Relaxed point defects in La3Al (P63/mmc)

Each is one defect in a periodic cell, named by the atoms that it adds and removes. Nearby atoms may have rearranged, and its site needn't be the most stable one. Unless it was free, the lattice is the bulk crystal's, which may come from another functional.

I in place of one Al atom (Al11ILa36), relaxed in r2SCAN:
48
Lattice="0 0 -10.8807 0 -12.5531 0 -10.8713 6.2766 0" pbc="T T T"
La -3.725 -8.548 -9.521
I 0 -8.369 -9.521
La -8.854 -5.228 -9.521
La -5.619 -5.125 -9.521
La -1.707 -5.054 -9.521
La -7.147 -2.271 -9.521
La 0 -2.304 -9.521
Al -3.624 -2.092 -9.521
La -2.017 1.048 -9.521
La -9.164 1.223 -9.521
La -5.253 1.152 -9.521
Al -7.248 4.184 -9.521
Al -3.61 -10.453 -6.803
La -5.582 -7.456 -6.808
La -8.871 -7.383 -6.808
Al -7.261 -4.177 -6.803
Al 0 -4.2 -6.803
La -3.582 -3.991 -6.808
La -5.289 -1.179 -6.808
La -2.001 -1.107 -6.808
La -7.289 2.286 -6.808
La 0 -10.291 -6.726
La -1.665 -7.408 -6.726
La -9.207 -1.131 -6.726
La -3.644 -8.592 -4.08
Al 0 -8.369 -4.08
La -8.856 -5.137 -4.08
La -5.585 -5.144 -4.08
La -1.629 -5.101 -4.08
La -7.227 -2.315 -4.08
La 0 -2.265 -4.08
Al -3.624 -2.092 -4.08
La -5.286 1.132 -4.08
La -2.015 1.14 -4.08
La -9.242 1.175 -4.08
Al -7.248 4.184 -4.08
Al -3.61 -10.453 -1.357
La 0 -10.291 -1.434
La -5.582 -7.456 -1.353
La -8.871 -7.383 -1.353
La -1.665 -7.408 -1.434
Al -7.261 -4.177 -1.357
Al 0 -4.2 -1.357
La -3.582 -3.991 -1.353
La -5.289 -1.179 -1.353
La -9.207 -1.131 -1.434
La -2.001 -1.107 -1.353
La -7.289 2.286 -1.353
